Relaxed structures: amorphous Hf77La15Zr8 oxide

A learned potential made each cell by melting and quenching, and DFT then relaxed it at 0 K.

A cell of the glass, with its volume free (Hf27La6O67Zr2), relaxed in r2SCAN+rVV10:
102
Lattice="11.0353 0 0 0 11.0353 0 0 0 11.0353" pbc="T T T"
Hf 4.888 7.046 0.005
O 2.868 6.85 0.332
Hf 5.113 10.188 0.338
Hf 2.156 8.853 0.503
O 5.945 1.812 0.803
Hf 8.322 8.714 0.79
O 0.096 4.472 0.897
O 0.915 10.651 0.944
O 9.752 7.206 1.064
Hf 2.457 1.01 1.159
O 8.169 4.881 1.222
Hf 4.728 3.48 1.287
O 9.598 1.272 1.373
O 5.231 5.581 1.388
O 2.739 4.245 1.536
O 5.006 8.411 1.458
O 6.884 10.109 1.46
O 3.344 10.23 1.52
O 9.62 9.5 2.208
O 1.509 8.08 2.301
O 3.81 2.006 2.353
O 7.398 7.576 2.476
Hf 0.837 3.903 2.631
Hf 10.569 0.234 2.686
La 7.313 1.486 2.672
O 1.223 1.758 2.732
Hf 7.025 5.561 2.653
O 6.1 3.646 2.857
Hf 10.599 7.846 2.915
La 3.284 6.244 2.952
Hf 6.078 9.04 3.194
O 0.203 5.805 3.306
O 5.89 10.911 3.841
O 9.103 0.695 3.892
O 4.415 8.146 3.865
O 10.581 3.382 4.109
O 2.343 4.345 4.067
Hf 3.005 2.302 4.267
O 8.05 4.859 4.347
O 5.538 5.806 4.253
O 0.198 9.5 4.267
O 9.519 7.173 4.544
La 2.543 9.328 4.51
Hf 10.024 5.134 4.81
O 2.982 0.461 4.866
O 7.259 2.218 5.013
O 4.71 2.691 5.118
O 6.591 8.503 5.088
Hf 6.221 4.034 5.22
O 2.932 6.741 5.334
O 10.908 0.885 5.743
O 8.917 9.938 5.721
Hf 8.665 1.079 5.829
Hf 5.024 7.261 5.808
O 2.161 2.914 6.037
Zr 8.323 8.041 6.006
La 5.154 0.458 6.082
O 4.143 9.256 6.218
O 0.259 4.806 6.394
Hf 2.448 5.047 6.379
Hf 10.832 9.956 6.39
O 4.541 5.106 6.55
O 7.013 6.519 6.624
Hf 0.32 2.585 6.654
O 9.307 2.755 6.939
O 1.552 9.064 6.98
O 7.241 0.359 7.071
O 10.215 7.996 7.054
O 6.746 3.891 7.174
O 2.139 6.41 7.941
O 5.002 7.762 7.883
O 7.794 8.604 8.006
O 9.939 10.857 8.013
Hf 3.33 9.076 8.1
O 3.304 11.02 8.118
O 4.868 2.027 8.198
O 0.969 1.789 8.306
O 2.861 3.872 8.271
Zr 4.979 4.135 8.371
Hf 0.589 7.501 8.382
Hf 8.284 3.553 8.587
Hf 6.836 6.949 8.616
Hf 8.057 10.455 8.709
Hf 2.909 1.78 9.001
O 8.322 5.603 9.164
O 8.06 1.536 9.354
O 5.261 5.829 9.476
O 1.501 8.825 9.606
O 6.607 3.587 9.682
O 6.237 10.666 9.735
O 9.881 3.57 9.819
O 0.034 6.276 9.809
Hf 6.02 1.686 9.879
La 10.434 1.169 10.223
O 4 8.904 10.208
O 4.175 3.333 10.349
La 1.903 4.796 10.349
O 9.015 9.933 10.433
O 3.917 0.743 10.614
O 6.84 7.8 10.559
O 1.686 2.112 10.712
Hf 9.581 5.34 10.93

A cell of the glass, with its volume free (Hf26La4O64Zr3), relaxed in r2SCAN+rVV10:
97
Lattice="10.8782 0 0 0 10.8782 0 0 0 10.8782" pbc="T T T"
O 0.468 9.777 0.03
Zr 10.021 5.477 0.196
O 0.727 6.868 0.339
Hf 4.381 9.404 0.407
Zr 7.242 3.953 0.473
O 0.545 3.998 0.61
Hf 7.799 0.432 0.689
O 6.252 10.063 0.713
La 7.172 7.526 0.835
O 3.687 0.477 0.854
O 0.853 1.596 0.986
O 4.897 7.611 1.048
Hf 4.43 2.415 1.189
Hf 10.465 8.327 1.274
Hf 1.809 10.791 1.376
O 9.089 3.985 1.454
La 3.003 6.401 1.543
O 2.719 8.948 1.637
O 6.51 2.036 1.686
O 9.286 1.244 1.808
O 8.744 9.542 1.771
O 6.646 5.274 1.9
O 9.315 6.709 1.879
O 3.852 4.227 2.112
Hf 10.598 2.813 2.224
O 0.32 9.749 2.601
O 0.98 7.282 2.956
O 4.53 1.963 3.226
O 2.432 0.044 3.34
Hf 9.501 10.714 3.345
O 1.903 2.729 3.571
La 8.123 5.366 3.578
O 10.529 4.382 3.711
Hf 6.508 2.019 3.819
O 8.293 3.001 3.838
Hf 1.973 8.96 3.801
O 7.614 0.327 3.905
O 10.579 1.51 3.99
Hf 3.682 3.61 3.996
O 3.589 7.837 4.057
Hf 0.473 6.082 4.498
O 2.486 5.203 4.829
O 5.747 3.733 4.921
Hf 1.78 1.163 4.96
O 9.769 7.034 5.114
O 9.125 9.674 5.06
O 0.891 10.126 5.207
Hf 9.756 3.031 5.332
O 5.868 0.857 5.455
O 1.424 7.639 5.614
O 3.249 2.67 5.839
Hf 3.456 6.912 5.815
O 8.351 4.576 5.87
O 5.363 6.296 5.98
Hf 7.624 10.776 6.067
O 0.643 2.35 6.234
Zr 10.531 8.786 6.221
O 0.016 4.836 6.305
O 3.116 0.271 6.394
O 8.792 1.63 6.359
Hf 1.868 3.97 6.642
Hf 6.369 4.674 6.841
Hf 4.798 1.436 7.044
O 7.04 9.056 7.035
O 3.92 8.353 7.194
O 2.681 5.724 7.383
Hf 9.289 5.548 7.534
O 7.511 6.461 7.474
O 9.468 10.132 7.567
O 5.079 3.323 7.697
O 6.819 0.904 7.764
O 9.894 7.525 7.806
Hf 5.771 7.564 7.787
O 1.001 9.345 7.991
O 7.993 3.863 8.155
Hf 2.944 10.152 8.173
Hf 8.342 1.952 8.481
O 2.212 3.448 8.488
O 5.349 5.69 8.512
O 4.443 0.413 8.691
Hf 8.407 8.741 8.754
La 1.523 7.077 9.009
O 10.329 1.819 9.098
O 10.575 5.21 9.095
Hf 10.795 10.679 9.185
O 1.751 0.658 9.322
Hf 4.007 4.329 9.3
O 6.569 8.241 9.503
O 3.283 8.857 9.725
O 8.707 10.544 9.865
Hf 1.202 2.63 10.06
O 3.074 5.802 10.211
O 7.777 2.113 10.383
O 8.065 5.498 10.411
O 9.284 7.953 10.404
O 5.378 3.632 10.64
O 3.059 2.908 10.691

A cell of the glass, with its volume free (Hf26La6O67Zr3), relaxed in r2SCAN+rVV10:
102
Lattice="11.0676 0 0 0 11.0676 0 0 0 11.0676" pbc="T T T"
Hf 10.763 2.499 0.112
O 2.873 5.004 0.087
Hf 2.013 8.602 0.224
Hf 7.191 9.167 0.283
O 1.641 2.628 0.386
O 0.774 6.982 0.578
O 7.058 2.395 0.654
O 10.249 0.73 0.952
O 4.271 2.559 0.999
O 6.375 4.914 1.025
O 8.673 5.917 0.965
O 3.711 7.852 1.015
O 9.161 9.305 1.333
O 9.284 3.081 1.515
O 6.48 7.753 1.55
Hf 8.34 1.101 1.716
Hf 2.664 3.744 1.701
Hf 10.598 5.783 1.722
O 1.64 9.735 1.939
Hf 5.798 3.253 2.077
O 7.095 10.398 2.206
O 4.398 10.449 2.364
O 1.073 4.729 2.568
Hf 7.383 6.14 2.612
Hf 4.594 8.286 2.812
O 2.191 2.116 2.929
O 10.678 7.488 2.896
Hf 2.72 0.253 3.103
O 6.822 1.794 3.082
O 4.157 4.1 3.175
Hf 8.736 9.468 3.325
O 9.295 0.455 3.424
O 9.266 5.36 3.405
O 6.787 4.388 3.614
O 5.504 6.639 3.697
O 2.909 7.932 3.734
Hf 1.084 8.638 3.722
Hf 5.871 0.019 3.872
O 8.099 7.6 3.963
O 10.899 2.288 4.512
O 5.227 9.246 4.468
O 1.483 10.547 4.469
O 3.986 0.683 4.61
La 8.719 3.154 4.602
O 10.27 9.364 4.649
La 1.442 3.842 4.827
Hf 5.126 4.969 4.839
O 7.502 10.158 4.84
Zr 9.952 6.758 4.855
Zr 10.763 0.398 5.08
O 0.822 7.23 5.214
O 6.212 1.169 5.605
O 10.512 4.933 5.687
O 3.385 5.343 5.836
La 6.405 8.073 6.034
O 9.134 1.135 6.172
O 6.447 5.81 6.179
O 2.808 2.639 6.271
O 5.347 3.503 6.366
Hf 4.327 1.266 6.571
Hf 7.494 0.021 6.704
O 8.364 3.802 6.829
O 9.193 6.99 6.75
O 0.415 0.733 6.98
La 2.304 7.248 7.086
O 8.027 9.225 7.319
Hf 3.572 4.079 7.544
O 4.334 8.288 7.461
O 0.528 8.931 7.473
O 5.611 10.765 7.49
Hf 9.849 5.072 7.651
O 3.045 11.063 7.734
Zr 6.687 4.463 7.765
Hf 9.91 1.658 8.116
O 10.825 3.417 8.079
O 7.788 1.3 8.248
O 1.994 5.046 8.242
Hf 9.696 8.417 8.218
Hf 1.122 10.561 8.438
O 4.279 2.377 8.455
O 4.896 5.341 8.46
O 10.837 6.565 8.741
O 9.867 10.573 8.65
Hf 4.519 9.739 8.822
O 8.265 5.272 9.055
O 6.55 3.527 9.617
O 0.411 1.113 9.651
O 2.545 7.325 9.662
Hf 6.743 1.519 9.893
O 9.114 2.57 9.955
Hf 1.25 5.748 10.024
O 5.75 8.614 10.031
O 8.673 8.647 10.022
O 2.791 10.084 10.007
O 5.24 0.271 10.116
O 0.428 9.279 10.12
La 3.182 1.423 10.244
La 4.779 6.373 10.591
Hf 9.927 10.269 10.735
O 7.917 0.082 10.903
Hf 8.134 4.234 10.878
O 10.797 4.616 10.981

A cell of the glass, with its volume free (Hf26La4O64Zr3), relaxed in r2SCAN+rVV10:
97
Lattice="10.6723 0 0 0 10.6723 0 0 0 10.6723" pbc="T T T"
Hf 4.305 6.694 0.008
Hf 7.652 1.244 0.119
O 9.853 8.089 0.15
Hf 4.258 3.277 0.169
Hf 4.492 10.453 0.203
O 8.189 3.311 0.339
O 8.525 10.098 0.364
O 5.523 1.613 0.515
O 0.605 2.832 0.653
O 3.859 8.433 0.849
O 0.633 10.418 0.933
O 3.126 5.418 1.036
Hf 7.114 4.879 1.075
Hf 1.764 1.324 1.405
Hf 1.192 4.58 1.62
O 2.95 3.105 1.67
O 3.233 0.062 1.782
O 5.575 6.352 1.761
O 7.633 8.071 1.774
O 5.51 3.755 1.943
O 5.531 10.038 2.049
La 9.88 8.736 2.535
O 7.894 1.578 2.593
O 0.267 6.187 2.626
Hf 4.257 5.063 2.94
O 7.956 5.502 2.884
Hf 3.907 9.041 2.89
La 5.498 1.509 3.007
O 0.017 3.593 3.163
Hf 6.778 7.269 3.347
O 1.833 1.61 3.429
O 2.268 4.935 3.475
O 3.518 7.038 3.518
O 10.378 0.066 3.693
O 1.801 8.872 3.682
Zr 9.305 1.814 4.01
Hf 9.568 5.337 4.107
O 4.01 3.364 4.284
Hf 1.581 6.781 4.289
O 8.151 8.279 4.262
O 5.378 8.463 4.275
O 3.731 10.618 4.322
O 5.565 5.722 4.429
Hf 1.79 3.293 4.622
O 10.412 7.34 4.726
Hf 1.511 10.654 4.669
O 8.98 3.566 5.047
O 0.63 4.891 5.349
O 5.845 1.653 5.357
O 0.497 1.89 5.549
Hf 4.594 7.1 5.655
O 8.692 0.835 5.767
Hf 4.534 0.247 6.131
Hf 4.812 3.486 6.149
O 8.82 5.836 6.125
O 2.565 6.781 6.101
O 0.592 9.735 6.295
La 9.019 8.464 6.361
O 2.672 3.544 6.544
O 2.571 0.544 6.604
O 3.953 8.923 6.674
Hf 9.925 4.331 6.843
O 6.647 3.603 6.928
O 4.576 5.362 6.934
O 6.165 7.53 6.879
Hf 7.244 1.658 7.088
O 6.25 10.373 7.129
Hf 10.322 1.017 7.266
O 4.497 1.918 7.457
O 9.049 2.563 7.607
Hf 2.602 5.392 7.773
Zr 2.064 9.256 7.78
O 0.641 5.718 7.895
O 9.242 10.246 8.1
O 0.663 2.844 8.234
La 6.909 5.616 8.178
Hf 5.46 8.904 8.245
Zr 2.549 2.002 8.303
O 8.485 7.605 8.567
O 1.17 0.28 8.679
O 9.137 4.836 8.681
O 0.632 8.331 8.793
O 3.252 6.877 8.945
O 7.017 1.622 9.019
O 3.741 9.805 9.007
O 3.147 3.871 9.152
Hf 10.113 6.605 9.402
O 5.915 7.411 9.609
Hf 9.953 3.295 9.859
Hf 10.3 9.985 9.932
O 9.608 1.341 9.966
O 6.251 9.814 9.963
O 5.549 4.811 10.231
O 3.125 1.484 10.26
Hf 7.678 8.258 10.512
O 8.056 6.148 10.591
O 0.166 5.178 10.656

A cell of the glass, with its volume free (Hf26La6O65Zr2), relaxed in r2SCAN+rVV10:
99
Lattice="11.0504 0 0 0 11.0504 0 0 0 11.0504" pbc="T T T"
Hf 2.167 0.917 0.188
Hf 7.936 3.642 0.33
O 2.692 7.679 0.265
O 6.484 2.181 0.437
O 8.737 10.556 0.65
O 0.51 10.694 0.646
O 3.869 2.308 0.698
O 5.488 7.671 0.742
O 7.336 5.502 0.813
Hf 2.874 4.153 1.131
O 1.26 2.69 1.164
O 9.712 3.095 1.208
O 0.387 7.489 1.373
O 6.154 10.838 1.443
O 4.645 4.618 2.054
La 10.19 9.265 2.133
O 2.531 0.623 2.195
Hf 2.271 7.563 2.19
Hf 5.968 9.062 2.185
O 3.874 9.151 2.337
O 2.172 5.563 2.438
O 7.516 3.424 2.594
La 5.246 2.166 2.652
O 7.709 8.027 2.666
O 10.409 1.012 2.993
La 6.531 5.613 2.958
Hf 1.264 1.935 3.112
Hf 9.29 2.644 3.265
O 2.812 3.192 3.355
O 1.423 8.921 3.411
O 4.021 6.891 3.636
Hf 2.87 10.34 3.659
O 11.022 3.339 4.084
O 4.426 0.636 4.21
Hf 3.32 5.028 4.155
O 6.039 9.216 4.249
O 9.168 9.945 4.175
O 5.158 4.069 4.482
O 1.359 0.462 4.585
O 9.842 7.274 4.583
Zr 8.131 8.29 4.722
O 8.744 1.74 4.926
O 6.652 6.794 5.048
Hf 10.279 0.289 5.119
O 1.56 5.376 5.184
Hf 4.918 7.856 5.181
O 3.575 9.633 5.505
Hf 0.286 6.967 5.871
Hf 0.535 3.778 6.056
O 4.222 5.828 6.105
O 0.156 9.276 6.075
Zr 4.702 0.37 6.186
O 2.229 7.71 6.258
O 5.644 2.106 6.355
O 10.32 5.212 6.437
O 11.041 1.83 6.494
Hf 5.52 4.087 6.473
O 9.249 10.923 6.756
O 2.296 3.211 6.906
O 8.252 8.304 6.931
O 6.302 10.542 6.949
O 7.401 4.131 6.958
Hf 1.981 9.633 6.982
O 2.911 0.42 7.225
O 5.176 8.138 7.159
La 7.792 1.49 7.438
Hf 3.505 6.958 7.686
O 10.67 7.364 7.776
Hf 9.899 9.299 7.789
Hf 1.328 1.535 8.012
La 8.673 5.658 8.084
O 4.494 3.962 8.199
Hf 6.747 8.955 8.222
O 0.556 10.66 8.195
O 1.95 5.954 8.341
O 0.51 3.488 8.535
O 2.728 8.714 8.636
Hf 2.526 4.148 8.85
O 8.259 10.26 8.991
O 5.998 1.277 9.129
O 7.1 7.052 9.192
O 4.491 7.029 9.414
O 2.837 2.175 9.495
O 6.577 4.179 9.83
O 10.349 9.017 9.795
O 5.896 9.666 9.927
O 0.461 1.462 9.978
O 8.724 1.605 10.003
Hf 5.025 2.765 10
O 9.398 4.541 10.072
La 0.72 7.201 10.129
Hf 10.106 10.985 10.324
Hf 4.064 8.806 10.408
O 3.974 4.657 10.513
Hf 5.895 6.046 10.478
Hf 10.947 3.36 10.602
O 3.322 10.598 10.571
Hf 7.064 0.264 10.673
O 1.398 4.717 10.694

A cell of the glass, with its volume free (Hf26La4O64Zr3), relaxed in r2SCAN+rVV10:
97
Lattice="10.7847 0 0 0 10.7847 0 0 0 10.7847" pbc="T T T"
O 0.283 7.598 0.019
Hf 4.75 3.85 0.078
O 8.716 9.726 0.135
Hf 9.926 2.801 0.282
O 3.961 1.98 0.484
O 2.759 4.33 0.509
O 5.527 5.689 0.479
Hf 2.226 0.801 0.585
O 8.515 4.334 0.629
Hf 9.96 6.048 0.616
O 5.813 8.855 0.598
O 0.827 10.124 0.599
O 6.981 0.822 0.714
O 9.822 1.209 1.526
O 5.857 3.23 1.711
La 1.963 8.29 1.697
Zr 5.32 1.287 1.787
Hf 8.412 10.598 2.036
O 3.426 10.528 2.069
Hf 2.06 3.944 2.267
O 10.692 3.582 2.42
La 6.997 5.33 2.395
O 3.892 7.477 2.373
O 1.818 1.842 2.543
O 9.354 6.361 2.484
O 1.228 5.842 2.582
O 6.486 10.505 2.87
O 9.379 9.251 3.048
Hf 5.332 8.647 3.055
O 7.081 7.639 3.186
Hf 10.474 1.73 3.441
O 3.631 4.329 3.399
O 8.497 1.215 3.72
O 4.636 1.542 3.736
Hf 10.376 5.167 3.839
Hf 2.869 0.347 4.089
O 8.381 4.593 4.087
O 2.099 9.121 4.297
La 3 6.508 4.526
Hf 8.658 8.05 4.518
O 4.722 10.013 4.545
O 0.759 0.539 4.589
O 6.415 2.801 4.743
O 5.007 7.473 4.68
Hf 6.436 0.617 4.788
Hf 4.391 3.24 5.026
O 2.604 2.383 5.098
O 10.228 2.953 5.101
O 1.165 4.97 5.171
O 9.943 6.559 5.231
O 7.557 9.76 5.366
Hf 8.192 3.253 5.527
O 10.026 9.115 5.729
O 4.458 5.062 5.888
Hf 1.152 9.455 6.134
O 2.51 0.241 6.295
O 7.927 1.393 6.312
O 7.586 7.394 6.273
Zr 1.112 2.042 6.464
O 1.646 7.425 6.475
La 5.469 8.661 6.518
O 5.543 0.441 6.668
Hf 0.364 5.725 6.875
Hf 8.93 10.432 6.882
O 10.701 0.495 7.103
O 4.885 2.787 7.078
O 7.352 3.832 7.255
O 0.551 3.763 7.538
Hf 5.167 4.784 7.732
O 3.599 9.264 7.718
O 9.327 5.617 7.875
Hf 3.675 0.515 8.047
Hf 6.584 1.823 7.958
O 2.351 2.141 8.117
O 4.352 6.768 8.112
Hf 8.104 7.265 8.145
O 9.212 8.909 8.317
O 1.012 9.085 8.389
O 7.843 0.258 8.518
Hf 2.533 7.685 8.504
O 1.561 5.861 8.55
O 6.605 5.897 8.7
O 6.502 8.488 8.861
O 3.767 4.28 9.056
O 5.425 0.676 9.22
Hf 1.759 3.861 9.246
Hf 8.079 4.505 9.292
O 8.936 2.685 9.369
O 6.22 3.429 9.442
O 2.889 0.004 9.757
Hf 10.508 9.265 9.946
Zr 5.22 7.332 10.136
Hf 6.843 10.165 10.059
O 8.538 6.543 10.152
O 3.256 7.749 10.382
O 1.041 2.256 10.523
O 0.12 4.562 10.461
